Relaxed structures from a DFT study of Al on Ga's site at the threading edge (a-type) dislocation in GaN (P63mc)

They can include metastable forms and reference structures, such as a clean host or a free molecule. Learned potentials proposed many of the starting structures, and made any amorphous part.

The defect in the dipole's cell (AlGa339N340), relaxed in r2SCAN:
680
Lattice="27.1054 0 -0.0001 1.511 27.6512 -0.0001 0 0 10.3674" pbc="T T T"
Ga 26.247 1.753 -0.001
Ga 2.554 1.934 -0.001
Ga 4.121 4.734 0
Ga 7.867 4.753 0.001
Ga 17.976 9.814 0.002
Ga 21.074 9.777 0.002
Ga 14.912 9.947 0.002
Ga 24.163 9.857 0.002
Ga 27.194 10.047 0.001
Ga 11.896 10.133 0.001
Ga 19.525 12.555 0.002
Ga 22.574 12.577 0.002
Ga 16.499 12.697 0.003
Ga 25.586 12.767 0.002
Ga 13.503 12.899 0.001
Ga 1.442 13.058 0
Ga 10.528 13.126 0.001
Ga 4.451 13.267 0
Ga 7.514 13.287 0
Ga 18.066 15.423 0.001
Ga 24.007 15.467 0.001
Ga 15.087 15.666 0.002
Ga 26.973 15.767 0.001
Ga 12.084 15.864 0.003
Ga 2.892 15.973 0.003
Ga 9.048 16.015 0.003
Ga 5.968 16.056 0.002
Ga 16.737 18.417 0.006
Ga 25.323 18.477 0.005
Ga 13.704 18.606 0.004
Ga 1.268 18.683 0.004
Ga 10.625 18.747 0.004
Ga 4.376 18.795 0.003
Ga 7.507 18.815 0.003
Ga 18.853 21.106 0.002
Ga 23.207 21.128 0
Ga 15.577 21.287 0
Ga 26.497 21.332 -0.001
Ga 12.341 21.447 0
Ga 2.652 21.488 0
Ga 9.118 21.541 0.001
Ga 5.891 21.557 0
Ga 21.031 23.697 0.005
Ga 17.528 23.894 0.004
Ga 24.543 23.912 0.004
Ga 14.145 24.076 0
Ga 27.946 24.1 0
Ga 4.195 24.242 -0.001
Ga 10.809 24.227 -0.001
Ga 7.506 24.284 -0.001
Ga 22.718 26.494 -0.001
Ga 15.942 26.661 0.001
Ga 26.138 26.665 0.001
Ga 2.441 26.841 0
Ga 12.555 26.838 0
N 17.978 9.82 1.947
N 21.077 9.782 1.946
N 24.17 9.862 1.946
N 14.906 9.957 1.949
N 11.878 10.147 1.946
N 27.211 10.055 1.944
N 3.035 10.377 1.925
N 8.943 10.42 1.925
N 5.988 10.652 1.901
N 19.527 12.563 1.937
N 22.572 12.584 1.937
N 16.504 12.707 1.944
N 25.581 12.777 1.941
N 13.509 12.918 1.946
N 1.435 13.068 1.938
N 10.533 13.138 1.94
N 4.438 13.294 1.931
N 7.526 13.316 1.931
N 21.037 15.292 1.864
N 18.049 15.431 1.934
N 24.021 15.473 1.933
N 15.086 15.686 1.946
N 26.971 15.783 1.942
N 12.089 15.881 1.945
N 2.885 15.99 1.941
N 9.058 16.032 1.942
N 5.969 16.069 1.941
N 19.573 18.106 1.911
N 22.487 18.123 1.91
N 16.694 18.441 1.943
N 25.363 18.497 1.941
N 13.685 18.622 1.946
N 1.284 18.695 1.945
N 4.382 18.801 1.947
N 7.51 18.821 1.947
N 10.623 18.758 1.947
N 18.59 21.152 1.931
N 23.464 21.173 1.93
N 26.578 21.341 1.949
N 19.521 1.532 1.964
N 16.192 1.589 1.965
N 22.857 1.575 1.965
N 12.818 1.747 1.964
N 26.249 1.726 1.964
N 2.559 1.909 1.967
N 9.422 1.925 1.967
N 5.995 2.086 1.973
N 17.881 4.28 1.96
N 21.164 4.266 1.959
N 24.472 4.336 1.96
N 14.586 4.373 1.961
N 0.73 4.495 1.963
N 11.242 4.536 1.964
N 4.167 4.707 1.972
N 7.818 4.726 1.973
N 19.524 7.011 1.954
N 22.733 7.032 1.954
N 16.323 7.077 1.955
N 25.954 7.146 1.955
N 13.12 7.214 1.956
N 2.092 7.361 1.952
N 9.892 7.414 1.954
N 5.212 7.797 1.951
N 6.78 7.808 1.952
N 15.493 21.3 1.95
N 12.316 21.448 1.953
N 2.677 21.483 1.953
N 9.114 21.537 1.954
N 5.898 21.551 1.954
N 21.031 23.638 1.982
N 17.514 23.885 1.969
N 24.556 23.899 1.969
N 14.137 24.062 1.961
N 27.954 24.08 1.961
N 4.197 24.223 1.96
N 10.809 24.211 1.961
N 7.507 24.268 1.961
N 19.351 26.461 1.97
N 22.714 26.461 1.97
N 15.941 26.637 1.966
N 26.14 26.636 1.965
N 2.442 26.813 1.964
N 12.555 26.814 1.964
N 5.83 26.967 1.966
N 9.18 26.967 1.966
Ga 19.916 19.931 2.497
Ga 22.142 19.947 2.495
Ga 17.85 0.674 2.591
Ga 21.192 0.673 2.591
Ga 14.472 0.827 2.592
Ga 24.584 0.823 2.592
Ga 0.887 1 2.593
Ga 11.085 1.004 2.593
Ga 4.307 1.17 2.591
Ga 7.68 1.172 2.59
Ga 16.217 3.439 2.591
Ga 19.52 3.381 2.591
Ga 22.83 3.423 2.591
Ga 12.881 3.589 2.592
Ga 26.185 3.565 2.592
Ga 2.482 3.751 2.596
Ga 9.499 3.769 2.596
Ga 5.995 3.966 2.597
Ga 17.908 6.124 2.593
Ga 21.135 6.108 2.592
Ga 14.686 6.218 2.592
Ga 24.373 6.177 2.592
Ga 0.528 6.333 2.591
Ga 11.449 6.378 2.591
Ga 3.818 6.532 2.592
Ga 8.174 6.554 2.593
Ga 16.402 8.919 2.596
Ga 19.52 8.85 2.595
Ga 22.65 8.87 2.595
Ga 25.756 8.982 2.596
Ga 13.324 9.059 2.596
Ga 1.7 9.187 2.597
Ga 10.291 9.248 2.597
Ga 4.611 9.554 2.59
Ga 7.378 9.571 2.59
Ga 21.057 11.61 2.595
Ga 17.981 11.652 2.596
Ga 24.13 11.693 2.595
Ga 14.946 11.801 2.595
Ga 27.151 11.897 2.593
Ga 11.946 11.999 2.593
Ga 3.007 12.198 2.593
Ga 8.973 12.242 2.593
Ga 5.988 12.407 2.592
Ga 19.521 14.383 2.581
Ga 22.565 14.403 2.581
Ga 16.502 14.54 2.594
Ga 25.58 14.607 2.593
Ga 13.526 14.767 2.593
Ga 1.436 14.899 2.593
Ga 10.53 14.97 2.593
Ga 4.446 15.098 2.595
Ga 7.507 15.12 2.595
Ga 21.036 17.079 2.565
Ga 18.058 17.248 2.59
Ga 24.013 17.289 2.59
Ga 15.131 17.532 2.593
Ga 26.936 17.619 2.593
Ga 12.116 17.719 2.593
Ga 2.86 17.813 2.594
Ga 5.952 17.891 2.594
Ga 9.052 17.856 2.594
Ga 16.984 20.263 2.588
Ga 25.08 20.312 2.588
Ga 13.86 20.454 2.587
Ga 28.221 20.518 2.588
Ga 4.306 20.628 2.59
Ga 10.692 20.588 2.59
Ga 7.504 20.65 2.59
Ga 19.16 22.911 2.593
Ga 22.905 22.929 2.592
Ga 15.763 23.12 2.586
Ga 26.316 23.156 2.586
Ga 2.561 23.311 2.588
Ga 12.434 23.279 2.588
Ga 5.864 23.384 2.59
Ga 9.144 23.372 2.589
Ga 21.031 25.544 2.588
Ga 17.6 25.719 2.591
Ga 24.471 25.73 2.591
Ga 14.206 25.896 2.591
Ga 27.884 25.911 2.591
Ga 4.167 26.062 2.59
Ga 7.506 26.111 2.59
Ga 10.837 26.052 2.59
N 17.912 6.128 4.546
N 21.128 6.114 4.546
N 14.71 6.218 4.545
N 24.348 6.182 4.545
N 0.447 6.324 4.541
N 11.534 6.365 4.542
N 3.561 6.49 4.521
N 8.437 6.511 4.522
N 19.516 8.845 4.539
N 16.404 8.908 4.539
N 22.643 8.864 4.539
N 13.341 9.043 4.538
N 25.741 8.97 4.536
N 1.662 9.167 4.532
N 10.333 9.224 4.534
N 4.539 9.539 4.502
N 7.454 9.556 4.503
N 17.97 11.634 4.535
N 21.056 11.597 4.534
N 24.139 11.676 4.534
N 14.939 11.784 4.537
N 27.158 11.882 4.534
N 11.943 11.979 4.537
N 3.004 12.193 4.524
N 8.979 12.235 4.525
N 5.989 12.372 4.513
N 19.504 14.352 4.514
N 22.584 14.372 4.514
N 16.496 14.527 4.533
N 25.588 14.597 4.531
N 13.519 14.747 4.538
N 1.443 14.889 4.532
N 10.523 14.958 4.534
N 4.452 15.082 4.529
N 7.5 15.103 4.53
N 21.038 17.009 4.484
N 18.084 17.244 4.519
N 23.991 17.286 4.519
N 15.149 17.518 4.538
N 26.92 17.61 4.536
N 12.12 17.708 4.54
N 2.855 17.805 4.537
N 9.049 17.848 4.539
N 5.948 17.884 4.538
N 20.245 19.854 4.546
N 21.815 19.865 4.545
N 17.134 20.251 4.546
N 24.934 20.303 4.544
N 13.906 20.451 4.548
N 28.176 20.52 4.547
N 4.292 20.633 4.546
N 10.704 20.589 4.547
N 7.502 20.654 4.546
N 17.846 0.698 4.558
N 21.195 0.698 4.558
N 14.472 0.851 4.556
N 24.584 0.851 4.556
N 0.886 1.028 4.557
N 11.086 1.028 4.557
N 4.312 1.204 4.562
N 7.676 1.203 4.562
N 19.519 3.397 4.553
N 22.828 3.442 4.552
N 16.218 3.455 4.553
N 12.889 3.603 4.553
N 26.176 3.584 4.553
N 2.469 3.765 4.56
N 9.513 3.78 4.561
N 5.995 4.026 4.573
N 19.208 22.937 4.565
N 22.858 22.956 4.564
N 15.784 23.129 4.556
N 26.296 23.17 4.555
N 2.554 23.329 4.552
N 12.44 23.293 4.553
N 5.862 23.4 4.551
N 9.145 23.386 4.551
N 21.032 25.578 4.566
N 17.604 25.74 4.559
N 24.466 25.755 4.559
N 14.208 25.919 4.556
N 27.881 25.939 4.556
N 4.169 26.09 4.556
N 7.505 26.133 4.555
N 10.834 26.077 4.556
Ga 4.884 7.715 5.085
Ga 7.11 7.731 5.087
Ga 16.189 1.613 5.182
Ga 19.52 1.554 5.182
Ga 22.859 1.603 5.183
Ga 12.82 1.769 5.183
Ga 26.247 1.753 5.183
Ga 2.554 1.934 5.183
Ga 9.427 1.946 5.183
Ga 5.995 2.12 5.18
Ga 17.882 4.294 5.181
Ga 21.162 4.281 5.182
Ga 14.592 4.386 5.18
Ga 24.465 4.354 5.18
Ga 0.71 4.509 5.178
Ga 11.263 4.545 5.177
Ga 4.121 4.734 5.184
Ga 7.867 4.753 5.184
Ga 19.522 7.015 5.182
Ga 22.719 7.037 5.182
Ga 16.334 7.077 5.182
Ga 25.91 7.147 5.18
Ga 13.167 7.211 5.179
Ga 1.945 7.352 5.179
Ga 10.043 7.402 5.18
Ga 17.975 9.81 5.186
Ga 21.074 9.776 5.186
Ga 14.911 9.946 5.185
Ga 24.165 9.853 5.186
Ga 27.194 10.046 5.185
Ga 11.896 10.133 5.185
Ga 3.012 10.376 5.179
Ga 8.969 10.417 5.18
Ga 5.99 10.576 5.168
Ga 19.52 12.55 5.186
Ga 22.579 12.571 5.186
Ga 16.497 12.695 5.186
Ga 25.588 12.766 5.185
Ga 13.502 12.899 5.185
Ga 1.444 13.058 5.183
Ga 10.527 13.126 5.184
Ga 4.452 13.267 5.183
Ga 7.514 13.287 5.184
Ga 21.038 15.258 5.184
Ga 18.057 15.422 5.185
Ga 24.015 15.465 5.184
Ga 15.082 15.666 5.186
Ga 26.978 15.768 5.185
Ga 12.082 15.865 5.187
Ga 2.894 15.974 5.186
Ga 9.047 16.015 5.187
Ga 5.968 16.056 5.186
Ga 19.651 18.09 5.182
Ga 22.413 18.107 5.182
Ga 16.735 18.418 5.189
Ga 25.325 18.478 5.189
Ga 13.703 18.607 5.188
Ga 1.268 18.683 5.188
Ga 10.625 18.747 5.187
Ga 4.376 18.795 5.187
Ga 7.507 18.816 5.187
Ga 18.852 21.11 5.185
Ga 23.207 21.132 5.184
Ga 15.577 21.287 5.183
Ga 26.497 21.332 5.183
Ga 12.341 21.448 5.184
Ga 2.652 21.488 5.184
Ga 9.118 21.542 5.184
Ga 5.891 21.557 5.184
Ga 21.031 23.698 5.189
Ga 17.528 23.896 5.188
Ga 24.543 23.914 5.188
Ga 14.145 24.077 5.184
Ga 27.946 24.1 5.184
Ga 4.196 24.242 5.183
Ga 10.809 24.227 5.183
Ga 7.506 24.284 5.183
Ga 19.346 26.493 5.182
Ga 22.718 26.495 5.183
Ga 15.941 26.661 5.185
Ga 26.138 26.665 5.185
Ga 2.441 26.841 5.184
Ga 12.554 26.838 5.184
Ga 5.834 26.992 5.182
Ga 9.176 26.991 5.182
N 19.521 1.532 7.147
N 16.192 1.589 7.148
N 22.857 1.575 7.148
N 12.818 1.747 7.148
N 26.249 1.726 7.148
N 17.881 4.28 7.143
N 21.164 4.266 7.143
N 24.472 4.336 7.144
N 14.586 4.373 7.145
N 0.73 4.495 7.147
N 11.242 4.536 7.148
N 19.524 7.012 7.138
N 22.733 7.033 7.138
N 16.323 7.077 7.139
N 25.954 7.146 7.139
N 13.121 7.214 7.14
N 2.092 7.361 7.136
N 9.892 7.414 7.137
N 5.212 7.797 7.135
N 6.78 7.808 7.136
N 17.978 9.82 7.131
N 21.078 9.782 7.129
N 24.169 9.862 7.13
N 14.906 9.957 7.132
N 11.878 10.147 7.13
N 27.21 10.055 7.128
N 3.035 10.377 7.108
N 8.943 10.42 7.109
N 5.988 10.652 7.085
N 19.527 12.567 7.124
N 22.572 12.588 7.123
N 16.504 12.707 7.127
N 25.582 12.776 7.124
N 13.509 12.918 7.13
N 1.435 13.068 7.122
N 10.533 13.138 7.123
N 4.438 13.295 7.114
N 7.526 13.316 7.115
N 21.037 15.294 7.101
N 18.051 15.427 7.119
N 24.018 15.469 7.118
N 15.086 15.686 7.13
N 26.971 15.783 7.126
N 12.089 15.881 7.129
N 2.885 15.99 7.125
N 9.058 16.033 7.126
N 5.969 16.069 7.125
N 19.576 18.104 7.097
N 22.484 18.12 7.097
N 16.694 18.441 7.126
N 25.363 18.497 7.124
N 13.686 18.622 7.13
N 1.284 18.695 7.128
N 4.382 18.801 7.13
N 7.51 18.821 7.131
N 10.623 18.758 7.131
N 18.589 21.152 7.115
N 23.464 21.172 7.114
N 15.493 21.3 7.134
N 26.578 21.341 7.133
N 12.316 21.448 7.137
N 2.677 21.483 7.136
N 9.114 21.537 7.138
N 5.898 21.551 7.137
N 14.137 24.062 7.145
N 27.954 24.08 7.145
N 4.197 24.223 7.144
N 10.809 24.211 7.144
N 7.507 24.268 7.144
N 15.941 26.637 7.149
N 26.14 26.636 7.149
N 2.442 26.813 7.147
N 12.555 26.814 7.148
N 5.83 26.967 7.15
N 9.18 26.967 7.15
N 2.559 1.909 7.15
N 9.422 1.925 7.151
N 5.995 2.086 7.157
N 4.167 4.707 7.156
N 7.818 4.726 7.156
N 21.031 23.638 7.165
N 17.514 23.884 7.153
N 24.556 23.899 7.153
N 19.351 26.461 7.154
N 22.714 26.461 7.154
Ga 19.915 19.931 7.679
Ga 22.142 19.947 7.678
Ga 17.85 0.674 7.774
Ga 21.192 0.672 7.775
Ga 14.472 0.827 7.776
Ga 24.584 0.823 7.776
Ga 0.887 1 7.777
Ga 11.085 1.004 7.777
Ga 4.307 1.17 7.774
Ga 7.68 1.172 7.774
Ga 16.217 3.439 7.775
Ga 19.52 3.381 7.775
Ga 22.83 3.423 7.775
Ga 12.881 3.589 7.775
Ga 26.185 3.565 7.776
Ga 2.482 3.751 7.78
Ga 9.499 3.769 7.779
Ga 5.995 3.966 7.78
Ga 17.908 6.124 7.776
Ga 21.135 6.109 7.776
Ga 14.686 6.218 7.776
Ga 24.373 6.177 7.775
Ga 0.528 6.333 7.775
Ga 11.449 6.378 7.774
Ga 3.818 6.532 7.776
Ga 8.174 6.554 7.777
Ga 16.402 8.919 7.78
Ga 19.52 8.851 7.779
Ga 22.649 8.87 7.779
Ga 25.756 8.982 7.78
Ga 13.324 9.059 7.78
Ga 1.7 9.187 7.781
Ga 10.291 9.248 7.78
Ga 4.611 9.554 7.774
Ga 7.378 9.571 7.773
Ga 21.057 11.61 7.777
Ga 17.981 11.652 7.779
Ga 24.13 11.693 7.778
Ga 14.946 11.8 7.779
Ga 27.152 11.897 7.777
Ga 11.946 11.999 7.777
Ga 3.007 12.198 7.776
Ga 8.973 12.242 7.776
Ga 5.988 12.407 7.776
Ga 19.517 14.381 7.786
Ga 22.57 14.401 7.785
Ga 16.502 14.539 7.777
Ga 25.58 14.606 7.775
Ga 13.526 14.767 7.777
Ga 1.436 14.899 7.777
Ga 10.53 14.97 7.777
Ga 4.446 15.098 7.779
Ga 7.507 15.12 7.778
Ga 21.036 17.085 7.772
Ga 18.057 17.247 7.771
Ga 24.014 17.288 7.771
Ga 15.132 17.533 7.777
Ga 26.936 17.619 7.777
Ga 12.116 17.719 7.777
Ga 2.86 17.813 7.778
Ga 5.952 17.891 7.777
Ga 9.052 17.856 7.777
Ga 16.984 20.263 7.772
Ga 25.08 20.312 7.772
Ga 13.859 20.454 7.771
Ga 28.221 20.518 7.772
Ga 4.306 20.628 7.774
Ga 10.692 20.588 7.773
Ga 7.504 20.65 7.774
Ga 19.16 22.911 7.777
Ga 22.905 22.929 7.776
Ga 15.763 23.119 7.769
Ga 26.316 23.156 7.77
Ga 2.561 23.311 7.772
Ga 12.434 23.279 7.772
Ga 5.864 23.384 7.773
Ga 9.144 23.372 7.773
Ga 21.031 25.544 7.772
Ga 17.6 25.719 7.775
Ga 24.471 25.73 7.775
Ga 14.206 25.896 7.775
Ga 27.884 25.911 7.775
Ga 4.167 26.062 7.774
Ga 7.506 26.111 7.774
Ga 10.837 26.052 7.774
N 17.846 0.697 9.742
N 21.195 0.698 9.742
N 14.472 0.85 9.74
N 24.584 0.851 9.74
N 0.886 1.028 9.741
N 11.086 1.028 9.741
N 4.312 1.204 9.745
N 7.676 1.203 9.745
N 19.519 3.397 9.736
N 22.828 3.442 9.736
N 16.218 3.455 9.736
N 12.889 3.603 9.737
N 26.176 3.584 9.737
N 2.469 3.765 9.744
N 9.513 3.78 9.744
N 17.912 6.128 9.73
N 21.128 6.115 9.729
N 14.711 6.218 9.729
N 24.348 6.183 9.728
N 0.446 6.324 9.725
N 11.534 6.365 9.725
N 3.561 6.49 9.705
N 8.437 6.511 9.706
N 19.517 8.845 9.723
N 16.406 8.91 9.723
N 22.643 8.865 9.722
N 13.342 9.043 9.722
N 25.739 8.973 9.72
N 1.661 9.168 9.716
N 10.333 9.224 9.717
N 4.539 9.539 9.686
N 7.454 9.556 9.686
N 17.974 11.64 9.718
N 21.057 11.597 9.716
N 24.134 11.682 9.717
N 14.941 11.785 9.721
N 27.155 11.883 9.718
N 11.944 11.979 9.721
N 3.003 12.193 9.708
N 8.979 12.235 9.709
N 5.989 12.372 9.696
N 19.544 14.372 9.723
N 22.546 14.393 9.722
N 16.504 14.528 9.716
N 25.579 14.597 9.714
N 13.522 14.747 9.722
N 1.439 14.889 9.716
N 10.525 14.959 9.718
N 4.451 15.082 9.713
N 7.5 15.104 9.713
N 21.038 16.973 9.695
N 18.084 17.245 9.699
N 23.99 17.287 9.699
N 15.15 17.518 9.722
N 26.919 17.609 9.72
N 12.121 17.708 9.724
N 2.855 17.805 9.721
N 9.049 17.848 9.722
N 5.948 17.884 9.721
N 20.246 19.846 9.728
N 21.815 19.857 9.727
N 17.134 20.25 9.73
N 24.934 20.303 9.728
N 13.906 20.451 9.732
N 28.176 20.52 9.73
N 4.292 20.633 9.73
N 10.704 20.589 9.73
N 7.502 20.654 9.73
N 19.209 22.935 9.749
N 22.858 22.954 9.748
N 15.784 23.129 9.74
N 26.296 23.169 9.739
N 2.553 23.329 9.736
N 12.44 23.293 9.737
N 5.861 23.4 9.735
N 9.145 23.386 9.735
N 21.032 25.577 9.749
N 17.605 25.739 9.743
N 24.466 25.754 9.743
N 14.208 25.918 9.74
N 27.881 25.938 9.739
N 4.169 26.09 9.74
N 7.505 26.133 9.739
N 10.834 26.077 9.74
N 5.995 4.026 9.757
Ga 4.884 7.715 10.269
Ga 7.111 7.731 10.27
Ga 16.189 1.613 10.366
Ga 19.52 1.554 10.366
Ga 22.859 1.603 10.366
Ga 12.82 1.769 10.366
Ga 9.427 1.946 10.366
Ga 5.995 2.12 10.364
Ga 17.882 4.294 10.365
Ga 21.162 4.282 10.365
Ga 14.593 4.387 10.363
Ga 24.465 4.354 10.364
Ga 0.709 4.509 10.361
Ga 11.263 4.545 10.361
Ga 19.522 7.016 10.366
Ga 22.719 7.038 10.365
Ga 16.335 7.079 10.365
Ga 25.909 7.149 10.363
Ga 13.167 7.212 10.363
Ga 1.945 7.353 10.363
Ga 10.043 7.402 10.363
Ga 3.012 10.376 10.363
Ga 8.969 10.417 10.363
Ga 5.99 10.576 10.352
Al 21.039 15.26 10.358
Ga 19.653 18.082 10.365
Ga 22.411 18.1 10.366
Ga 19.346 26.493 10.366
Ga 5.834 26.992 10.366
Ga 9.176 26.991 10.366
